Relaxed structures: I4/m Nb5Te4(100) on Fm-3m TaN(100)

3 cells of Nb5Te4(100) on 12 of TaN(100), with [001] along [01-5]; the film is strained by +3.5% and −2.2% in the plane and −0.5% along its normal. The learned potential PET-MAD placed the film on the substrate, for up to three pairs of terminations. DFT then relaxed up to 6 Å on each side of the interface, with the rest of the substrate held and the rest of the film rigid, and the same atoms of each slab alone.

The interface (72 N, 45 Nb, 72 Ta and 36 Te atoms), relaxed in r2SCAN+rVV10:
225
Lattice="6.2063 9.3095 0 -6.2063 9.3095 0 0 0 44.8" pbc="T T F"
N -0.277 3.003 6.934
N -3.381 6.106 6.934
N -0.277 6.106 6.934
N 2.826 6.106 6.934
N -3.381 9.209 6.934
N -0.277 9.209 6.934
N 2.826 9.209 6.934
N 5.929 9.209 6.934
N -3.381 12.312 6.934
N -0.277 12.312 6.934
N 2.826 12.312 6.934
N -0.277 15.415 6.934
Ta -1.831 4.551 7.296
Ta 1.272 4.551 7.296
Ta -4.934 7.654 7.296
Ta -1.831 7.654 7.296
Ta 1.272 7.654 7.296
Ta 4.376 7.654 7.296
Ta -4.934 10.757 7.296
Ta -1.831 10.757 7.296
Ta 1.272 10.757 7.296
Ta 4.376 10.757 7.296
Ta -1.831 13.86 7.296
Ta 1.272 13.86 7.296
Ta -0.238 3.025 9.221
Ta -3.341 6.128 9.221
Ta -0.238 6.128 9.221
Ta 2.865 6.128 9.221
Ta -3.341 9.231 9.221
Ta -0.238 9.231 9.221
Ta 2.865 9.231 9.221
Ta 5.969 9.231 9.221
Ta -3.341 12.334 9.221
Ta -0.238 12.334 9.221
Ta 2.865 12.334 9.221
Ta -0.238 15.437 9.221
N -1.789 4.579 9.472
N 1.314 4.58 9.472
N -4.892 7.683 9.472
N -1.789 7.683 9.472
N 1.314 7.683 9.472
N 4.418 7.683 9.472
N -4.892 10.786 9.472
N -1.789 10.786 9.472
N 1.314 10.786 9.472
N 4.418 10.786 9.472
N -1.789 13.889 9.472
N 1.314 13.889 9.472
N -0.301 3.011 11.476
N -3.404 6.114 11.476
N -0.301 6.114 11.476
N 2.802 6.114 11.476
N -3.404 9.217 11.476
N -0.301 9.217 11.476
N 2.802 9.217 11.476
N 5.905 9.217 11.476
N -3.404 12.32 11.476
N -0.301 12.32 11.476
N 2.802 12.32 11.476
N -0.301 15.423 11.476
Ta -1.844 4.565 11.687
Ta 1.259 4.565 11.687
Ta -4.947 7.668 11.687
Ta -1.844 7.668 11.687
Ta 1.259 7.668 11.687
Ta 4.362 7.668 11.687
Ta -4.947 10.771 11.687
Ta -1.844 10.771 11.687
Ta 1.259 10.771 11.687
Ta 4.362 10.771 11.687
Ta -1.844 13.874 11.687
Ta 1.259 13.874 11.687
Ta -0.026 12.552 13.645
Ta -0.008 0.155 13.66
Ta -0.001 3.235 13.658
Ta -3.117 6.33 13.652
Ta 0.015 6.353 13.65
Ta 3.091 6.353 13.661
Ta -3.119 9.481 13.653
Ta -0.004 9.455 13.672
Ta 3.107 9.464 13.652
Ta 3.135 12.546 13.657
Ta -3.103 12.56 13.654
Ta -0.004 15.678 13.662
N -4.666 7.92 13.923
N -1.572 7.896 13.928
N 1.548 7.913 13.947
N 1.548 11.005 13.947
N 1.534 14.082 13.913
N -1.542 4.796 13.959
N 1.538 4.78 13.985
N 4.634 7.899 13.995
N -4.675 11.014 14.01
N -1.569 10.992 13.976
N 4.648 10.986 14.021
N -1.562 14.112 13.95
N -0.134 3.22 15.946
N -3.219 6.175 15.88
N 3.083 6.188 15.922
N -0.073 6.396 15.942
N -0.189 12.471 15.858
N 0.026 15.661 15.949
N -0.015 0.058 16.018
N -0.008 9.363 15.981
N 2.985 9.448 15.992
N -3.191 9.496 15.963
N 3.062 12.536 15.969
Ta -4.521 7.824 16.101
Ta -1.724 7.842 16.114
Ta 1.616 7.779 16.149
Ta 1.408 11.069 16.148
N -3.147 12.53 16.06
Ta 1.385 13.937 16.11
Ta 1.418 4.748 16.184
Ta -1.612 4.844 16.165
Ta 4.576 7.837 16.178
Ta -1.594 10.905 16.21
Ta 4.574 10.932 16.221
Ta -4.763 10.999 16.226
Ta -1.533 14.089 16.178
Ta 0.053 3.185 18.137
Ta 0.059 6.205 18.097
Ta -3.086 6.394 18.128
Ta 3.101 6.437 18.114
Ta 3.167 9.469 18.147
Ta 3.251 12.512 18.124
Ta -0.186 15.717 18.124
Ta -0.074 0.157 18.168
N -4.711 7.906 18.224
Ta -3.072 9.549 18.175
Ta -0.225 9.493 18.205
Ta -3.106 12.547 18.171
Ta 0.083 12.552 18.162
N 1.595 14.132 18.209
N -1.517 7.842 18.302
N 1.472 7.955 18.32
N 1.586 10.949 18.33
N -1.5 4.759 18.449
N -1.605 14.108 18.426
N 1.61 4.775 18.513
N -1.572 11.148 18.454
N 4.623 7.929 18.627
N -4.67 10.962 18.562
N 4.698 11.007 18.634
Te -3.372 6.494 20.976
Te -1.129 9.479 21.04
Te 0.584 12.768 20.997
Nb -3.711 9.023 22.327
Nb -1.756 12.002 22.41
Nb 0.385 15.277 22.356
Nb -1.71 7.552 23.002
Nb 0.384 10.766 23.027
Nb 2.404 13.802 22.951
Te -4.404 11.657 23.412
Te -2.29 14.76 23.364
Te -0.207 17.915 23.375
Nb -4.119 6.992 24.324
Nb -2.076 10.037 24.339
Nb 0.02 13.217 24.312
Te -1.696 5.282 24.749
Te 0.38 8.42 24.756
Te 2.463 11.543 24.77
Nb -4.664 9.629 25.435
Nb -2.597 12.696 25.396
Nb -0.506 15.87 25.395
Nb -2.057 7.782 26.143
Nb 0.011 10.945 26.132
Nb 2.072 14.043 26.14
Te -0.498 1.95 26.389
Te 1.582 5.048 26.38
Te 3.642 8.159 26.381
Te -4.653 7.356 27.203
Te -2.573 10.451 27.202
Te -0.523 13.576 27.171
Nb -0.981 4.564 27.438
Nb 1.088 7.667 27.438
Nb 3.156 10.77 27.438
Nb 1.556 2.806 28.151
Nb 3.625 5.909 28.151
Nb 5.693 9.013 28.151
Te -1.365 7.098 28.737
Te 0.703 10.202 28.737
Te 2.772 13.305 28.737
Nb -1.031 2.32 29.367
Nb 1.038 5.423 29.367
Nb 3.107 8.526 29.367
Te -4.836 9.938 29.993
Te -2.767 13.041 29.993
Te -0.699 16.144 29.993
Nb -1.551 4.926 30.584
Nb 0.518 8.03 30.584
Nb 2.586 11.133 30.584
Nb 0.987 3.167 31.289
Nb 3.056 6.271 31.289
Nb 5.125 9.374 31.289
Te -3.612 6.634 31.544
Te -1.544 9.737 31.544
Te 0.525 12.84 31.544
Te -1.551 2.665 32.345
Te 0.518 5.768 32.345
Te 2.587 8.871 32.345
Nb -4.124 9.262 32.592
Nb -2.055 12.365 32.592
Nb 0.013 15.468 32.592
Nb -1.515 7.445 33.285
Nb 0.554 10.548 33.285
Nb 2.623 13.651 33.285
Te -4.487 11.758 33.999
Te -2.418 14.861 33.999
Te -0.349 17.965 33.999
Nb -4.12 6.99 34.367
Nb -2.051 10.093 34.367
Nb 0.017 13.196 34.367
Te -1.812 5.405 35.283
Te 0.257 8.508 35.283
Te 2.325 11.611 35.283
Nb -4.449 9.467 35.769
Nb -2.381 12.57 35.769
Nb -0.312 15.674 35.769
Nb -2.401 8.061 36.318
Nb -0.332 11.165 36.318
Nb 1.736 14.268 36.318
Te -4.803 7.443 37.855
Te -2.734 10.547 37.855
Te -0.665 13.65 37.855

The slab of Fm-3m TaN(100) alone (72 N and 72 Ta atoms), relaxed in r2SCAN+rVV10:
144
Lattice="6.2063 9.3095 0 -6.2063 9.3095 0 0 0 25.6" pbc="T T F"
N -0.277 3.003 7.031
N -3.381 6.106 7.031
N -0.277 6.106 7.031
N 2.826 6.106 7.031
N -3.381 9.209 7.031
N -0.277 9.209 7.031
N 2.826 9.209 7.031
N 5.929 9.209 7.031
N -3.381 12.312 7.031
N -0.277 12.312 7.031
N 2.826 12.312 7.031
N -0.277 15.415 7.031
Ta -1.831 4.551 7.392
Ta 1.272 4.551 7.392
Ta -4.934 7.654 7.392
Ta -1.831 7.654 7.392
Ta 1.272 7.654 7.392
Ta 4.376 7.654 7.392
Ta -4.934 10.757 7.392
Ta -1.831 10.757 7.392
Ta 1.272 10.757 7.392
Ta 4.376 10.757 7.392
Ta -1.831 13.86 7.392
Ta 1.272 13.86 7.392
Ta -0.238 3.025 9.318
Ta -3.341 6.128 9.318
Ta -0.238 6.128 9.318
Ta 2.865 6.128 9.318
Ta -3.341 9.231 9.318
Ta -0.238 9.231 9.318
Ta 2.865 9.231 9.318
Ta 5.969 9.231 9.318
Ta -3.341 12.334 9.318
Ta -0.238 12.334 9.318
Ta 2.865 12.334 9.318
Ta -0.238 15.437 9.318
N -1.789 4.579 9.569
N 1.314 4.58 9.569
N -4.892 7.683 9.569
N -1.789 7.683 9.569
N 1.314 7.683 9.569
N 4.418 7.683 9.569
N -4.892 10.786 9.569
N -1.789 10.786 9.569
N 1.314 10.786 9.569
N 4.418 10.786 9.569
N -1.789 13.889 9.569
N 1.314 13.889 9.569
N -0.301 3.011 11.572
N -3.404 6.114 11.572
N -0.301 6.114 11.572
N 2.802 6.114 11.572
N -3.404 9.217 11.572
N -0.301 9.217 11.572
N 2.802 9.217 11.572
N 5.905 9.217 11.572
N -3.404 12.32 11.572
N -0.301 12.32 11.572
N 2.802 12.32 11.572
N -0.301 15.423 11.572
Ta -1.844 4.565 11.784
Ta 1.259 4.565 11.784
Ta -4.947 7.668 11.784
Ta -1.844 7.668 11.784
Ta 1.259 7.668 11.784
Ta 4.362 7.668 11.784
Ta -4.947 10.771 11.784
Ta -1.844 10.771 11.784
Ta 1.259 10.771 11.784
Ta 4.362 10.771 11.784
Ta -1.844 13.874 11.784
Ta 1.259 13.874 11.784
Ta 0.046 0.079 13.744
Ta 0.049 3.178 13.743
Ta -3.056 6.279 13.743
Ta 0.049 6.284 13.743
Ta 3.15 6.279 13.743
Ta -3.052 9.384 13.743
Ta 0.046 9.388 13.744
Ta 3.154 9.384 13.743
Ta -3.057 12.492 13.745
Ta 0.049 12.487 13.743
Ta 3.149 12.492 13.745
Ta 0.049 15.593 13.743
N -1.518 4.723 14.071
N 1.582 4.726 14.072
N -4.62 7.828 14.067
N -1.519 7.827 14.064
N 1.586 7.828 14.067
N 4.687 7.827 14.064
N -4.622 10.93 14.068
N -1.52 10.933 14.07
N 1.584 10.93 14.068
N 4.686 10.933 14.07
N -1.518 14.032 14.071
N 1.582 14.035 14.072
N -0.051 3.128 16.026
N -3.154 6.223 16.023
N -0.056 6.243 16.03
N 3.052 6.223 16.024
N -3.157 9.343 16.022
N -0.052 9.325 16.029
N 3.049 9.343 16.022
N 6.154 9.325 16.028
N -3.157 12.441 16.04
N -0.051 12.438 16.026
N 3.049 12.441 16.04
N -0.056 15.553 16.031
Ta -1.588 4.685 16.261
Ta 1.501 4.689 16.262
Ta -4.688 7.786 16.256
Ta -1.607 7.788 16.255
Ta 1.518 7.786 16.256
Ta 4.6 7.789 16.255
Ta -4.704 10.889 16.259
Ta -1.591 10.889 16.26
Ta 1.502 10.889 16.259
Ta 4.615 10.889 16.26
Ta -1.588 13.994 16.261
Ta 1.501 13.999 16.262
Ta 0.105 3.205 18.188
Ta -3.005 6.309 18.183
Ta 0.109 6.295 18.187
Ta 3.201 6.309 18.183
Ta -6.1 9.421 18.184
Ta -2.999 9.409 18.183
Ta 0.106 9.422 18.184
Ta 3.208 9.41 18.183
Ta -2.988 12.513 18.192
Ta 0.105 12.514 18.188
Ta 3.218 12.514 18.192
Ta 0.109 15.605 18.187
N 1.651 4.741 18.595
N -1.455 4.752 18.596
N -1.454 7.847 18.572
N 4.753 7.848 18.573
N -4.564 7.851 18.589
N 1.642 7.851 18.589
N -4.555 10.958 18.587
N -1.456 10.951 18.598
N 1.651 10.958 18.587
N 4.75 10.951 18.598
N -1.455 14.061 18.596
N 1.651 14.05 18.595

The strained slab of I4/m Nb5Te4(100) alone (45 Nb and 36 Te atoms), relaxed in r2SCAN+rVV10:
81
Lattice="6.2063 9.3095 0 -6.2063 9.3095 0 0 0 30.24" pbc="T T F"
Te -1.441 9.397 6.612
Te -3.524 6.312 6.702
Te 0.61 12.504 6.71
Nb -3.789 8.811 8.156
Nb -1.783 11.816 8.159
Nb 0.314 14.967 8.194
Nb -1.788 7.436 8.701
Nb 0.223 10.443 8.704
Nb 2.32 13.606 8.734
Te -4.45 11.452 9.248
Te -2.367 14.521 9.23
Te -0.275 17.654 9.226
Nb -4.156 6.778 10.104
Nb -2.125 9.85 10.143
Nb -0.071 12.903 10.105
Te -1.757 5.093 10.505
Te 0.306 8.183 10.531
Te 2.364 11.275 10.505
Nb -4.717 9.417 11.242
Nb -2.67 12.483 11.244
Nb -0.572 15.594 11.203
Nb -2.105 7.572 11.926
Nb -0.041 10.669 11.931
Nb 2.028 13.778 11.897
Te -0.571 1.715 12.172
Te 1.5 4.815 12.174
Te 3.582 7.909 12.168
Te -4.704 7.11 12.975
Te -2.629 10.212 13.018
Te -0.561 13.323 12.976
Nb -1.045 4.319 13.221
Nb 1.024 7.422 13.221
Nb 3.093 10.525 13.221
Nb 1.492 2.561 13.933
Nb 3.561 5.665 13.933
Nb 5.63 8.768 13.933
Te -1.429 6.854 14.519
Te 0.64 9.957 14.519
Te 2.709 13.06 14.519
Nb -1.094 2.075 15.149
Nb 0.975 5.178 15.149
Nb 3.043 8.281 15.149
Te -4.9 9.693 15.776
Te -2.831 12.796 15.776
Te -0.762 15.9 15.776
Nb -1.615 4.681 16.366
Nb 0.454 7.785 16.366
Nb 2.523 10.888 16.366
Nb 0.924 2.923 17.072
Nb 2.993 6.026 17.072
Nb 5.061 9.129 17.072
Te -3.676 6.389 17.326
Te -1.607 9.492 17.326
Te 0.461 12.596 17.326
Te -1.615 2.42 18.127
Te 0.454 5.523 18.127
Te 2.523 8.627 18.127
Nb -4.188 9.017 18.374
Nb -2.119 12.12 18.374
Nb -0.05 15.223 18.374
Nb -1.579 7.2 19.067
Nb 0.49 10.303 19.067
Nb 2.559 13.406 19.067
Te -4.55 11.513 19.781
Te -2.482 14.617 19.781
Te -0.413 17.72 19.781
Nb -4.184 6.745 20.149
Nb -2.115 9.848 20.149
Nb -0.046 12.951 20.149
Te -1.876 5.16 21.066
Te 0.193 8.263 21.066
Te 2.262 11.366 21.066
Nb -4.513 9.222 21.552
Nb -2.444 12.326 21.552
Nb -0.376 15.429 21.552
Nb -2.465 7.817 22.101
Nb -0.396 10.92 22.101
Nb 1.673 14.023 22.101
Te -2.798 10.302 23.638
Te -0.729 13.405 23.638
Te 1.34 16.508 23.638
